Relaxed crystal structures

Y3ZrO (Pm-3m), relaxed in r2SCAN:
{"group": "Pm-3m", "cell": {"a": 4.886}, "sites": [["Y", "3c", 0, 0.5, 0.5], ["Zr", "1a", 0, 0, 0], ["O", "1b", 0.5, 0.5, 0.5]]}

MnRhBi3 (Cmmm), relaxed in r2SCAN:
{"group": "Cmmm", "cell": {"a": 8.858, "b": 14.119, "c": 4.147}, "sites": [["Mn", "2a", 0, 0, 0], ["Mn", "2c", 0.5, 0, 0.5], ["Rh", "4g", 0.3014, 0, 0], ["Bi", "4i", 0, 0.3445, 0], ["Bi", "8q", 0.194, 0.119, 0.5]]}

TaMn3 (P3m1), relaxed in r2SCAN:
{"group": "P3m1", "cell": {"a": 4.95, "c": 7.933}, "sites": [["Ta", "1a", 0, 0, 0], ["Ta", "1a", 0, 0, 0.3623], ["Ta", "1b", "1/3", "2/3", 0.5069], ["Mn", "1b", "1/3", "2/3", 0.8663], ["Mn", "1c", "2/3", "1/3", 0.4319], ["Mn", "1c", "2/3", "1/3", 0.9317], ["Mn", "3d", 0.4948, 0.5052, 0.1815], ["Mn", "3d", 0.839, 0.161, 0.6842]]}

TaMn3 (P3m1), relaxed in PBEsol:
{"group": "P3m1", "cell": {"a": 4.693, "c": 7.738}, "sites": [["Ta", "1a", 0, 0, 0], ["Ta", "1a", 0, 0, 0.3788], ["Ta", "1b", "1/3", "2/3", 0.5157], ["Mn", "1b", "1/3", "2/3", 0.8785], ["Mn", "1c", "2/3", "1/3", 0.4425], ["Mn", "1c", "2/3", "1/3", 0.9426], ["Mn", "3d", 0.4937, 0.5063, 0.1901], ["Mn", "3d", 0.8384, 0.1616, 0.696]]}

Sc2Mn3Ir (C2/m), relaxed in r2SCAN:
{"group": "C2/m", "cell": {"a": 8.959, "b": 5.042, "c": 5.247, "beta": 124.46}, "sites": [["Sc", "4i", 0.3738, 0, 0.6214], ["Mn", "2a", 0, 0, 0], ["Mn", "4e", 0.25, 0.25, 0], ["Ir", "2c", 0, 0, 0.5]]}

UOs2Si2 (I4/mmm), relaxed in PBEsol:
{"group": "I4/mmm", "cell": {"a": 4.111, "c": 9.532}, "sites": [["U", "2a", 0, 0, 0], ["Os", "4d", 0, 0.5, 0.25], ["Si", "4e", 0, 0, 0.3762]]}

U4Os7Si6 (Im-3m), no spin, relaxed in r2SCAN:
{"group": "Im-3m", "cell": {"a": 8.17}, "sites": [["U", "8c", 0.25, 0.25, 0.25], ["Os", "2a", 0, 0, 0], ["Os", "12d", 0.25, 0, 0.5], ["Si", "12e", 0.3129, 0, 0]]}

VCo4Be3 (P4/mmm), relaxed in r2SCAN:
{"group": "P4/mmm", "cell": {"a": 3.733, "c": 5.31}, "sites": [["V", "1a", 0, 0, 0], ["Co", "4i", 0, 0.5, 0.2608], ["Be", "1b", 0, 0, 0.5], ["Be", "1c", 0.5, 0.5, 0], ["Be", "1d", 0.5, 0.5, 0.5]]}

VCo4Be3 (Im-3m), relaxed in r2SCAN:
{"group": "Im-3m", "cell": {"a": 5.304}, "sites": [["V", "2a", 0, 0, 0], ["Be", "6b", 0, 0.5, 0.5], ["Co", "8c", 0.25, 0.25, 0.25]]}
